Relaxed structures from a DFT study of an adlayer of CHC on Si-terminated C49-TiSi2(021) (axes a < c < b)

They can include metastable forms and reference structures, such as a clean host or a free molecule. Learned potentials proposed many of the starting structures, and made any amorphous part.

A slab (C2HSi60Ti30), relaxed in rev-vdW-DF2 with the first 50 atoms held:
93
Lattice="11.7086 0 0 -1.6479 11.592 0 0 0 27.5" pbc="T T F"
Si 1.822 2.099 6
Si 10.859 4.418 6
Si 8.188 6.736 6
Si 5.517 9.055 6
Si 2.845 11.373 6
Si 8.806 2.053 6.371
Si 6.135 4.371 6.371
Si 3.464 6.689 6.371
Si 0.793 9.008 6.371
Si 9.83 11.326 6.371
Ti 7.108 0.096 7.026
Ti 4.437 2.414 7.026
Ti 1.766 4.732 7.026
Ti -0.906 7.051 7.026
Ti 8.132 9.369 7.026
Ti 11.299 2.226 7.299
Ti 8.627 4.544 7.299
Ti 5.956 6.863 7.299
Ti 3.285 9.181 7.299
Ti 0.614 11.499 7.299
Si 9.6 0.269 7.954
Si 6.929 2.587 7.954
Si 4.258 4.906 7.954
Si 1.586 7.224 7.954
Si -1.085 9.543 7.954
Si 4.876 0.222 8.325
Si 2.205 2.541 8.325
Si -0.466 4.859 8.325
Si 8.571 7.177 8.325
Si 5.9 9.496 8.325
Si 0.732 0.844 9.162
Si 9.77 3.162 9.162
Si 7.098 5.481 9.162
Si 4.427 7.799 9.162
Si 1.756 10.117 9.162
Si 7.717 0.797 9.533
Si 5.045 3.115 9.533
Si 2.374 5.434 9.533
Si -0.297 7.752 9.533
Si 8.74 10.07 9.533
Ti 3.347 1.158 10.188
Ti 0.676 3.477 10.188
Ti 9.713 5.795 10.188
Ti 7.042 8.114 10.188
Ti 4.371 10.432 10.188
Ti 10.209 0.97 10.46
Ti 7.538 3.289 10.46
Ti 4.866 5.607 10.46
Ti 2.195 7.926 10.46
Ti -0.476 10.244 10.46
Si 5.831 1.342 11.087
Si 3.174 3.649 11.144
Si 0.501 5.974 11.136
Si 9.539 8.291 11.137
Si 6.883 10.603 11.117
Si 1.138 1.306 11.529
Si 10.193 3.645 11.542
Si 7.528 5.969 11.515
Si 4.845 8.272 11.513
Si 2.145 10.575 11.499
Si 8.75 1.967 12.348
Si 6.051 4.29 12.318
Si 3.371 6.577 12.319
Si 0.69 8.902 12.335
Si 9.703 11.228 12.359
Si 4.953 11.075 12.661
Si 3.959 1.835 12.84
Si 1.254 4.144 12.815
Si 10.294 6.469 12.812
Si 7.622 8.79 12.802
Ti 5.916 6.806 13.329
Ti 3.248 9.119 13.332
Ti 11.25 2.159 13.391
Ti 8.578 4.508 13.383
Ti 0.589 11.464 13.394
Ti 6.509 2.042 13.479
Ti 3.798 4.366 13.615
Ti 1.124 6.693 13.607
Ti 10.146 9.017 13.621
Ti 7.349 11.352 13.626
Si 5.792 9.358 14.307
Si 4.905 0.039 14.351
Si 2.132 2.449 14.359
Si -0.526 4.801 14.38
Si 8.485 7.095 14.354
Si 6.235 4.436 14.637
Si 3.553 6.776 14.635
Si 0.867 9.101 14.655
Si 9.846 11.432 14.678
Si 8.896 2.195 14.819
C 7.594 0.847 14.998
C 6.258 0.862 15.425
H 5.939 1.406 16.324

A slab (C2HSi60Ti30), relaxed in rev-vdW-DF2 with the first 50 atoms held:
93
Lattice="11.7086 0 0 -1.6479 11.592 0 0 0 27.5" pbc="T T F"
Si 1.822 2.099 6
Si 10.859 4.418 6
Si 8.188 6.736 6
Si 5.517 9.055 6
Si 2.845 11.373 6
Si 8.806 2.053 6.371
Si 6.135 4.371 6.371
Si 3.464 6.689 6.371
Si 0.793 9.008 6.371
Si 9.83 11.326 6.371
Ti 7.108 0.096 7.026
Ti 4.437 2.414 7.026
Ti 1.766 4.732 7.026
Ti -0.906 7.051 7.026
Ti 8.132 9.369 7.026
Ti 11.299 2.226 7.299
Ti 8.627 4.544 7.299
Ti 5.956 6.863 7.299
Ti 3.285 9.181 7.299
Ti 0.614 11.499 7.299
Si 9.6 0.269 7.954
Si 6.929 2.587 7.954
Si 4.258 4.906 7.954
Si 1.586 7.224 7.954
Si -1.085 9.543 7.954
Si 4.876 0.222 8.325
Si 2.205 2.541 8.325
Si -0.466 4.859 8.325
Si 8.571 7.177 8.325
Si 5.9 9.496 8.325
Si 0.732 0.844 9.162
Si 9.77 3.162 9.162
Si 7.098 5.481 9.162
Si 4.427 7.799 9.162
Si 1.756 10.117 9.162
Si 7.717 0.797 9.533
Si 5.045 3.115 9.533
Si 2.374 5.434 9.533
Si -0.297 7.752 9.533
Si 8.74 10.07 9.533
Ti 3.347 1.158 10.188
Ti 0.676 3.477 10.188
Ti 9.713 5.795 10.188
Ti 7.042 8.114 10.188
Ti 4.371 10.432 10.188
Ti 10.209 0.97 10.46
Ti 7.538 3.289 10.46
Ti 4.866 5.607 10.46
Ti 2.195 7.926 10.46
Ti -0.476 10.244 10.46
Si 5.849 1.337 11.14
Si 6.872 10.611 11.141
Si 3.164 3.643 11.156
Si 0.497 5.962 11.161
Si 9.547 8.297 11.158
Si 1.167 1.308 11.5
Si 10.147 3.663 11.478
Si 7.499 5.961 11.509
Si 4.845 8.273 11.514
Si 2.19 10.569 11.496
Si 8.691 1.95 12.314
Si 6.02 4.265 12.325
Si 3.37 6.572 12.326
Si 0.702 8.872 12.319
Si 9.769 11.259 12.402
Si 3.953 1.793 12.772
Si 1.25 4.139 12.789
Si 10.285 6.491 12.806
Si 7.641 8.794 12.831
Si 4.955 11.105 12.824
Ti 11.202 2.205 13.216
Ti 8.562 4.524 13.325
Ti 5.915 6.824 13.344
Ti 3.258 9.121 13.341
Ti 0.643 11.394 13.276
Ti 6.468 2.063 13.618
Ti 3.759 4.348 13.634
Ti 1.124 6.661 13.636
Ti 10.177 9.061 13.645
Ti 7.503 11.343 13.593
Si 4.793 0.128 14.356
Si 2.093 2.341 14.38
Si -0.564 4.645 14.4
Si 8.518 7.092 14.371
Si 5.837 9.425 14.366
Si 8.979 2.129 14.64
Si 6.196 4.477 14.636
Si 3.55 6.77 14.638
Si 0.893 9.093 14.632
Si 11.564 0.058 14.807
C 0.433 1.884 15.152
C 11.156 2.926 15.343
H 10.542 2.959 16.26

A slab (C10H5Si60Ti30), relaxed in rev-vdW-DF2 with the first 50 atoms held:
105
Lattice="11.7086 0 0 -1.6479 11.592 0 0 0 27.5" pbc="T T F"
Si 1.822 2.099 6
Si 10.859 4.418 6
Si 8.188 6.736 6
Si 5.517 9.055 6
Si 2.845 11.373 6
Si 8.806 2.053 6.371
Si 6.135 4.371 6.371
Si 3.464 6.689 6.371
Si 0.793 9.008 6.371
Si 9.83 11.326 6.371
Ti 7.108 0.096 7.026
Ti 4.437 2.414 7.026
Ti 1.766 4.732 7.026
Ti -0.906 7.051 7.026
Ti 8.132 9.369 7.026
Ti 11.299 2.226 7.299
Ti 8.627 4.544 7.299
Ti 5.956 6.863 7.299
Ti 3.285 9.181 7.299
Ti 0.614 11.499 7.299
Si 9.6 0.269 7.954
Si 6.929 2.587 7.954
Si 4.258 4.906 7.954
Si 1.586 7.224 7.954
Si -1.085 9.543 7.954
Si 4.876 0.222 8.325
Si 2.205 2.541 8.325
Si -0.466 4.859 8.325
Si 8.571 7.177 8.325
Si 5.9 9.496 8.325
Si 0.732 0.844 9.162
Si 9.77 3.162 9.162
Si 7.098 5.481 9.162
Si 4.427 7.799 9.162
Si 1.756 10.117 9.162
Si 7.717 0.797 9.533
Si 5.045 3.115 9.533
Si 2.374 5.434 9.533
Si -0.297 7.752 9.533
Si 8.74 10.07 9.533
Ti 3.347 1.158 10.188
Ti 0.676 3.477 10.188
Ti 9.713 5.795 10.188
Ti 7.042 8.114 10.188
Ti 4.371 10.432 10.188
Ti 10.209 0.97 10.46
Ti 7.538 3.289 10.46
Ti 4.866 5.607 10.46
Ti 2.195 7.926 10.46
Ti -0.476 10.244 10.46
Si 5.833 1.325 11.106
Si 0.48 5.992 11.141
Si 6.866 10.6 11.119
Si 3.157 3.634 11.217
Si 9.547 8.296 11.159
Si 1.085 1.3 11.512
Si 10.182 3.607 11.541
Si 7.505 5.944 11.492
Si 4.84 8.241 11.468
Si 2.172 10.597 11.501
Si 8.685 1.901 12.284
Si 3.354 6.547 12.305
Si 9.677 11.161 12.323
Si 6.072 4.28 12.39
Si 0.754 8.983 12.418
Si 4.936 11.058 12.642
Si 10.295 6.474 12.707
Si 3.963 1.854 12.768
Si 1.277 4.272 12.764
Si 7.62 8.835 12.757
Ti 8.573 4.494 13.338
Ti 5.907 6.857 13.286
Ti 3.34 9.088 13.287
Ti 0.563 11.498 13.346
Ti 11.18 2.104 13.409
Ti 6.497 1.989 13.527
Ti 3.89 4.398 13.638
Ti 1.071 6.801 13.563
Ti 7.344 11.335 13.638
Ti 10.268 8.929 13.676
Si 8.368 7.057 14.322
Si 5.809 9.34 14.287
C 0.933 3.359 14.428
Si 3.524 6.786 14.606
Si 9.859 11.356 14.629
Si 8.893 2.162 14.688
Si 2.491 2.346 14.654
Si 3.342 11.296 14.679
Si 6.247 4.639 14.79
Si 1.247 9.43 14.903
C 7.618 0.864 15.029
Si 10.773 5.379 15.092
C -0.074 8.104 15.149
C -0.122 3.699 15.293
C 8.925 5.549 15.303
C 1.577 11.266 15.359
C 6.287 0.804 15.495
C 2.351 0.755 15.601
C 7.949 4.587 15.63
C 0.118 6.823 15.679
H 1.521 0.646 16.313
H -0.187 3.184 16.263
H 5.952 1.375 16.372
H 8.125 3.829 16.408
H 0.871 6.596 16.45

A slab (C10H5Si60Ti30), relaxed in rev-vdW-DF2 with the first 50 atoms held:
105
Lattice="11.7086 0 0 -1.6479 11.592 0 0 0 27.5" pbc="T T F"
Si 1.822 2.099 6
Si 10.859 4.418 6
Si 8.188 6.736 6
Si 5.517 9.055 6
Si 2.845 11.373 6
Si 8.806 2.053 6.371
Si 6.135 4.371 6.371
Si 3.464 6.689 6.371
Si 0.793 9.008 6.371
Si 9.83 11.326 6.371
Ti 7.108 0.096 7.026
Ti 4.437 2.414 7.026
Ti 1.766 4.732 7.026
Ti -0.906 7.051 7.026
Ti 8.132 9.369 7.026
Ti 11.299 2.226 7.299
Ti 8.627 4.544 7.299
Ti 5.956 6.863 7.299
Ti 3.285 9.181 7.299
Ti 0.614 11.499 7.299
Si 9.6 0.269 7.954
Si 6.929 2.587 7.954
Si 4.258 4.906 7.954
Si 1.586 7.224 7.954
Si -1.085 9.543 7.954
Si 4.876 0.222 8.325
Si 2.205 2.541 8.325
Si -0.466 4.859 8.325
Si 8.571 7.177 8.325
Si 5.9 9.496 8.325
Si 0.732 0.844 9.162
Si 9.77 3.162 9.162
Si 7.098 5.481 9.162
Si 4.427 7.799 9.162
Si 1.756 10.117 9.162
Si 7.717 0.797 9.533
Si 5.045 3.115 9.533
Si 2.374 5.434 9.533
Si -0.297 7.752 9.533
Si 8.74 10.07 9.533
Ti 3.347 1.158 10.188
Ti 0.676 3.477 10.188
Ti 9.713 5.795 10.188
Ti 7.042 8.114 10.188
Ti 4.371 10.432 10.188
Ti 10.209 0.97 10.46
Ti 7.538 3.289 10.46
Ti 4.866 5.607 10.46
Ti 2.195 7.926 10.46
Ti -0.476 10.244 10.46
Si 5.856 1.334 11.098
Si 9.546 8.289 11.115
Si 6.87 10.604 11.072
Si 3.157 3.642 11.157
Si 0.495 5.978 11.156
Si 10.204 3.626 11.527
Si 7.516 5.959 11.498
Si 4.819 8.232 11.489
Si 2.15 10.546 11.507
Si 1.145 1.295 11.556
Si 8.713 1.96 12.292
Si 3.358 6.571 12.34
Si 6.093 4.341 12.408
Si 0.662 8.903 12.357
Si 9.751 11.23 12.367
Si 7.615 8.811 12.619
Si 3.958 1.817 12.675
Si 10.31 6.523 12.685
Si 4.99 11.071 12.678
Si 1.305 4.178 12.76
Ti 8.596 4.492 13.303
Ti 11.2 2.172 13.43
Ti 5.954 6.833 13.37
Ti 3.301 9.131 13.377
Ti 7.453 11.327 13.515
Ti 0.65 11.418 13.453
Ti 6.431 2.104 13.554
Ti 3.852 4.324 13.55
Ti 1.089 6.746 13.61
Ti 10.046 9.026 13.595
Si 8.463 6.999 14.336
Si 5.952 9.275 14.339
Si 3.337 11.566 14.378
C 1.181 3.203 14.453
Si 2.675 2.109 14.723
Si 8.955 2.164 14.693
Si 3.549 6.739 14.655
Si 0.814 9.111 14.687
Si 10.957 5.176 14.78
Si 9.956 11.452 14.818
C 7.658 0.904 14.972
C 5.283 3.336 15.037
Si 6.454 4.793 14.955
C 8.65 10.056 14.962
C 0.103 3.571 15.277
C 9.168 5.481 15.267
C 7.331 10.06 15.425
C 6.354 0.783 15.456
C 4.003 3.201 15.559
C 8.178 4.579 15.696
H 0.026 3.178 16.3
H 6.042 1.266 16.391
H 3.655 3.782 16.427
H 8.375 3.794 16.444
H 7.032 10.555 16.357

A slab (C10H5Si60Ti30), relaxed in rev-vdW-DF2 with the first 50 atoms held:
105
Lattice="11.7086 0 0 -1.6479 11.592 0 0 0 27.5" pbc="T T F"
Si 1.822 2.099 6
Si 10.859 4.418 6
Si 8.188 6.736 6
Si 5.517 9.055 6
Si 2.845 11.373 6
Si 8.806 2.053 6.371
Si 6.135 4.371 6.371
Si 3.464 6.689 6.371
Si 0.793 9.008 6.371
Si 9.83 11.326 6.371
Ti 7.108 0.096 7.026
Ti 4.437 2.414 7.026
Ti 1.766 4.732 7.026
Ti -0.906 7.051 7.026
Ti 8.132 9.369 7.026
Ti 11.299 2.226 7.299
Ti 8.627 4.544 7.299
Ti 5.956 6.863 7.299
Ti 3.285 9.181 7.299
Ti 0.614 11.499 7.299
Si 9.6 0.269 7.954
Si 6.929 2.587 7.954
Si 4.258 4.906 7.954
Si 1.586 7.224 7.954
Si -1.085 9.543 7.954
Si 4.876 0.222 8.325
Si 2.205 2.541 8.325
Si -0.466 4.859 8.325
Si 8.571 7.177 8.325
Si 5.9 9.496 8.325
Si 0.732 0.844 9.162
Si 9.77 3.162 9.162
Si 7.098 5.481 9.162
Si 4.427 7.799 9.162
Si 1.756 10.117 9.162
Si 7.717 0.797 9.533
Si 5.045 3.115 9.533
Si 2.374 5.434 9.533
Si -0.297 7.752 9.533
Si 8.74 10.07 9.533
Ti 3.347 1.158 10.188
Ti 0.676 3.477 10.188
Ti 9.713 5.795 10.188
Ti 7.042 8.114 10.188
Ti 4.371 10.432 10.188
Ti 10.209 0.97 10.46
Ti 7.538 3.289 10.46
Ti 4.866 5.607 10.46
Ti 2.195 7.926 10.46
Ti -0.476 10.244 10.46
Si 5.838 1.323 11.146
Si 0.472 5.989 11.132
Si 6.864 10.6 11.131
Si 3.169 3.638 11.221
Si 9.536 8.295 11.164
Si 1.102 1.305 11.508
Si 10.178 3.608 11.519
Si 7.496 5.93 11.502
Si 4.845 8.233 11.463
Si 2.164 10.614 11.5
Si 8.67 1.894 12.294
Si 3.349 6.563 12.336
Si 9.704 11.153 12.292
Si 6.068 4.251 12.393
Si 0.742 8.976 12.42
Si 10.28 6.461 12.705
Si 7.621 8.817 12.733
Si 4.985 11.105 12.687
Si 3.932 1.843 12.762
Si 1.284 4.28 12.756
Ti 3.299 9.103 13.233
Ti 8.589 4.472 13.33
Ti 5.916 6.87 13.312
Ti 0.559 11.483 13.325
Ti 11.196 2.129 13.361
Ti 1.043 6.79 13.545
Ti 6.427 1.986 13.615
Ti 3.896 4.415 13.642
Ti 7.453 11.299 13.601
Ti 10.245 8.907 13.672
Si 8.36 7.06 14.335
C 0.923 3.36 14.42
Si 5.746 9.357 14.433
Si 8.868 2.102 14.599
Si 2.473 2.342 14.629
Si 9.906 11.334 14.597
Si 3.622 6.892 14.664
Si 6.282 4.565 14.782
Si 3.4 11.579 14.821
Si 1.209 9.44 15.009
Si 10.78 5.373 15.097
C -0.076 8.095 15.136
C 4.043 9.836 15.148
C -0.155 3.68 15.268
C 8.937 5.551 15.297
C 3.062 8.791 15.417
C 1.585 11.27 15.351
C 2.311 0.73 15.543
C 7.982 4.584 15.64
C 0.145 6.803 15.658
H -0.249 3.138 16.222
H 1.493 0.623 16.27
H 8.174 3.814 16.401
H 0.914 6.574 16.411
H 2.902 8.4 16.437

A slab (C10H5Si60Ti30), relaxed in rev-vdW-DF2 with the first 50 atoms held:
105
Lattice="11.7086 0 0 -1.6479 11.592 0 0 0 27.5" pbc="T T F"
Si 1.822 2.099 6
Si 10.859 4.418 6
Si 8.188 6.736 6
Si 5.517 9.055 6
Si 2.845 11.373 6
Si 8.806 2.053 6.371
Si 6.135 4.371 6.371
Si 3.464 6.689 6.371
Si 0.793 9.008 6.371
Si 9.83 11.326 6.371
Ti 7.108 0.096 7.026
Ti 4.437 2.414 7.026
Ti 1.766 4.732 7.026
Ti -0.906 7.051 7.026
Ti 8.132 9.369 7.026
Ti 11.299 2.226 7.299
Ti 8.627 4.544 7.299
Ti 5.956 6.863 7.299
Ti 3.285 9.181 7.299
Ti 0.614 11.499 7.299
Si 9.6 0.269 7.954
Si 6.929 2.587 7.954
Si 4.258 4.906 7.954
Si 1.586 7.224 7.954
Si -1.085 9.543 7.954
Si 4.876 0.222 8.325
Si 2.205 2.541 8.325
Si -0.466 4.859 8.325
Si 8.571 7.177 8.325
Si 5.9 9.496 8.325
Si 0.732 0.844 9.162
Si 9.77 3.162 9.162
Si 7.098 5.481 9.162
Si 4.427 7.799 9.162
Si 1.756 10.117 9.162
Si 7.717 0.797 9.533
Si 5.045 3.115 9.533
Si 2.374 5.434 9.533
Si -0.297 7.752 9.533
Si 8.74 10.07 9.533
Ti 3.347 1.158 10.188
Ti 0.676 3.477 10.188
Ti 9.713 5.795 10.188
Ti 7.042 8.114 10.188
Ti 4.371 10.432 10.188
Ti 10.209 0.97 10.46
Ti 7.538 3.289 10.46
Ti 4.866 5.607 10.46
Ti 2.195 7.926 10.46
Ti -0.476 10.244 10.46
Si 5.851 1.323 11.088
Si 0.496 5.98 11.119
Si 9.545 8.29 11.107
Si 6.872 10.604 11.087
Si 3.143 3.646 11.169
Si 1.129 1.281 11.542
Si 10.19 3.639 11.535
Si 7.508 5.963 11.513
Si 4.818 8.237 11.489
Si 2.149 10.543 11.516
Si 8.716 2.004 12.336
Si 6.064 4.296 12.329
Si 3.355 6.56 12.339
Si 0.685 8.915 12.368
Si 9.738 11.201 12.361
Si 10.287 6.479 12.644
Si 3.953 1.808 12.67
Si 7.618 8.766 12.655
Si 4.98 11.071 12.667
Si 1.273 4.198 12.764
Ti 5.918 6.816 13.339
Ti 11.181 2.135 13.395
Ti 8.574 4.55 13.379
Ti 3.305 9.112 13.388
Ti 6.415 2.077 13.527
Ti 0.61 11.396 13.452
Ti 3.885 4.305 13.595
Ti 1.048 6.761 13.571
Ti 7.417 11.365 13.563
Ti 10.108 8.934 13.655
Si 8.466 7.057 14.263
Si 5.93 9.263 14.348
C 1.172 3.2 14.429
Si 3.319 11.572 14.355
Si 2.627 2.067 14.701
Si 3.517 6.745 14.657
Si 8.891 2.271 14.762
Si 6.397 4.572 14.772
Si 10.781 5.037 14.751
Si 0.896 9.22 14.816
Si 9.95 11.431 14.782
C 7.641 0.888 14.944
C 8.621 10.078 14.946
C 5.2 3.225 15.052
C -0.264 7.81 15.067
C 0.086 3.523 15.248
C 6.338 0.786 15.441
C 7.315 10.038 15.436
C 3.924 3.112 15.586
C -0.121 6.512 15.559
H 0.013 3.115 16.267
H 6.037 1.262 16.381
H 0.534 6.285 16.414
H 7.026 10.523 16.377
H 3.591 3.701 16.453

A slab (C14H7Si60Ti30), relaxed in rev-vdW-DF2 with the first 50 atoms held:
111
Lattice="11.7086 0 0 -1.6479 11.592 0 0 0 27.5" pbc="T T F"
Si 1.822 2.099 6
Si 10.859 4.418 6
Si 8.188 6.736 6
Si 5.517 9.055 6
Si 2.845 11.373 6
Si 8.806 2.053 6.371
Si 6.135 4.371 6.371
Si 3.464 6.689 6.371
Si 0.793 9.008 6.371
Si 9.83 11.326 6.371
Ti 7.108 0.096 7.026
Ti 4.437 2.414 7.026
Ti 1.766 4.732 7.026
Ti -0.906 7.051 7.026
Ti 8.132 9.369 7.026
Ti 11.299 2.226 7.299
Ti 8.627 4.544 7.299
Ti 5.956 6.863 7.299
Ti 3.285 9.181 7.299
Ti 0.614 11.499 7.299
Si 9.6 0.269 7.954
Si 6.929 2.587 7.954
Si 4.258 4.906 7.954
Si 1.586 7.224 7.954
Si -1.085 9.543 7.954
Si 4.876 0.222 8.325
Si 2.205 2.541 8.325
Si -0.466 4.859 8.325
Si 8.571 7.177 8.325
Si 5.9 9.496 8.325
Si 0.732 0.844 9.162
Si 9.77 3.162 9.162
Si 7.098 5.481 9.162
Si 4.427 7.799 9.162
Si 1.756 10.117 9.162
Si 7.717 0.797 9.533
Si 5.045 3.115 9.533
Si 2.374 5.434 9.533
Si -0.297 7.752 9.533
Si 8.74 10.07 9.533
Ti 3.347 1.158 10.188
Ti 0.676 3.477 10.188
Ti 9.713 5.795 10.188
Ti 7.042 8.114 10.188
Ti 4.371 10.432 10.188
Ti 10.209 0.97 10.46
Ti 7.538 3.289 10.46
Ti 4.866 5.607 10.46
Ti 2.195 7.926 10.46
Ti -0.476 10.244 10.46
Si 5.842 1.319 11.146
Si 0.495 5.982 11.118
Si 9.535 8.299 11.145
Si 3.151 3.626 11.183
Si 6.839 10.612 11.175
Si 1.1 1.296 11.514
Si 10.182 3.614 11.538
Si 7.518 5.951 11.491
Si 4.846 8.257 11.489
Si 2.183 10.595 11.523
Si 3.346 6.573 12.311
Si 0.713 8.953 12.348
Si 9.674 11.161 12.33
Si 8.716 1.956 12.367
Si 6.112 4.298 12.375
Si 10.325 6.455 12.633
Si 3.931 1.805 12.669
Si 7.637 8.808 12.719
Si 4.904 11.121 12.696
Si 1.331 4.232 12.79
Ti 5.926 6.795 13.266
Ti 3.309 9.08 13.305
Ti 0.545 11.436 13.323
Ti 11.234 2.116 13.393
Ti 8.614 4.577 13.377
Ti 3.94 4.365 13.546
Ti 1.032 6.822 13.545
Ti 6.428 2.087 13.601
Ti 10.235 8.912 13.666
Ti 7.332 11.329 13.688
C 1.203 3.186 14.416
Si 8.411 7.081 14.362
Si 9.868 11.371 14.631
Si 8.953 2.273 14.747
Si 3.578 6.681 14.66
Si 2.701 2.157 14.822
Si 10.826 5.11 14.773
Si 6.099 9.198 14.771
Si 0.988 9.293 14.799
Si 6.589 4.677 14.94
C 5.302 3.313 15.019
C 7.739 0.855 15.068
C -0.185 7.899 15.093
C 0.09 3.542 15.213
Si 3.609 11.1 15.169
C 6.766 7.489 15.254
C 4.312 9.393 15.315
C 1.755 10.969 15.367
C 2.475 0.465 15.538
C 3.416 8.312 15.544
C 6.458 0.897 15.635
C 4.025 3.286 15.57
C -0.027 6.573 15.558
C 6.048 6.351 15.662
H 1.637 0.322 16.235
H -0.016 3.133 16.23
H 2.632 8.401 16.314
H 3.72 3.912 16.424
H 0.646 6.317 16.392
H 5.246 6.396 16.411
H 6.189 1.562 16.462

A slab (C14H7Si60Ti30), relaxed in rev-vdW-DF2 with the first 50 atoms held:
111
Lattice="11.7086 0 0 -1.6479 11.592 0 0 0 27.5" pbc="T T F"
Si 1.822 2.099 6
Si 10.859 4.418 6
Si 8.188 6.736 6
Si 5.517 9.055 6
Si 2.845 11.373 6
Si 8.806 2.053 6.371
Si 6.135 4.371 6.371
Si 3.464 6.689 6.371
Si 0.793 9.008 6.371
Si 9.83 11.326 6.371
Ti 7.108 0.096 7.026
Ti 4.437 2.414 7.026
Ti 1.766 4.732 7.026
Ti -0.906 7.051 7.026
Ti 8.132 9.369 7.026
Ti 11.299 2.226 7.299
Ti 8.627 4.544 7.299
Ti 5.956 6.863 7.299
Ti 3.285 9.181 7.299
Ti 0.614 11.499 7.299
Si 9.6 0.269 7.954
Si 6.929 2.587 7.954
Si 4.258 4.906 7.954
Si 1.586 7.224 7.954
Si -1.085 9.543 7.954
Si 4.876 0.222 8.325
Si 2.205 2.541 8.325
Si -0.466 4.859 8.325
Si 8.571 7.177 8.325
Si 5.9 9.496 8.325
Si 0.732 0.844 9.162
Si 9.77 3.162 9.162
Si 7.098 5.481 9.162
Si 4.427 7.799 9.162
Si 1.756 10.117 9.162
Si 7.717 0.797 9.533
Si 5.045 3.115 9.533
Si 2.374 5.434 9.533
Si -0.297 7.752 9.533
Si 8.74 10.07 9.533
Ti 3.347 1.158 10.188
Ti 0.676 3.477 10.188
Ti 9.713 5.795 10.188
Ti 7.042 8.114 10.188
Ti 4.371 10.432 10.188
Ti 10.209 0.97 10.46
Ti 7.538 3.289 10.46
Ti 4.866 5.607 10.46
Ti 2.195 7.926 10.46
Ti -0.476 10.244 10.46
Si 5.838 1.312 11.113
Si 0.469 5.984 11.141
Si 6.854 10.602 11.147
Si 3.159 3.616 11.208
Si 9.541 8.299 11.165
Si 1.105 1.302 11.508
Si 10.178 3.613 11.534
Si 7.501 5.92 11.478
Si 4.827 8.241 11.469
Si 2.168 10.602 11.5
Si 8.693 1.896 12.284
Si 9.692 11.168 12.323
Si 6.049 4.252 12.401
Si 3.364 6.56 12.403
Si 0.72 8.964 12.386
Si 4.929 11.098 12.634
Si 3.954 1.826 12.747
Si 10.304 6.463 12.677
Si 7.659 8.834 12.675
Si 1.277 4.268 12.763
Ti 8.565 4.525 13.346
Ti 5.955 6.839 13.261
Ti 3.305 9.113 13.268
Ti 0.579 11.466 13.328
Ti 11.208 2.119 13.381
Ti 6.521 1.966 13.525
Ti 3.843 4.353 13.588
Ti 1.015 6.805 13.55
Ti 10.242 8.931 13.688
Ti 7.338 11.334 13.666
C 0.934 3.325 14.436
Si 2.489 2.282 14.627
Si 9.875 11.367 14.627
Si 8.949 2.226 14.655
Si 8.412 7.318 14.703
Si 5.98 9.39 14.716
Si 6.186 4.67 14.837
Si 3.744 6.741 14.827
Si 1.153 9.384 14.88
C 7.733 0.903 15.087
Si 10.745 5.349 15.07
C -0.095 8.049 15.14
Si 3.545 11.291 15.096
C 6.623 7.695 15.183
C 4.201 9.563 15.235
C -0.147 3.669 15.28
C 8.887 5.593 15.285
C 5.666 6.624 15.438
C 3.212 8.511 15.437
C 1.708 11.168 15.379
C 2.435 0.66 15.54
C 6.406 1.011 15.585
C 7.933 4.575 15.585
C 0.126 6.748 15.639
H 1.597 0.523 16.238
H 6.09 1.788 16.293
H -0.229 3.158 16.251
H 8.132 3.823 16.365
H 0.899 6.499 16.384
H 2.647 8.467 16.386
H 5.521 6.233 16.459
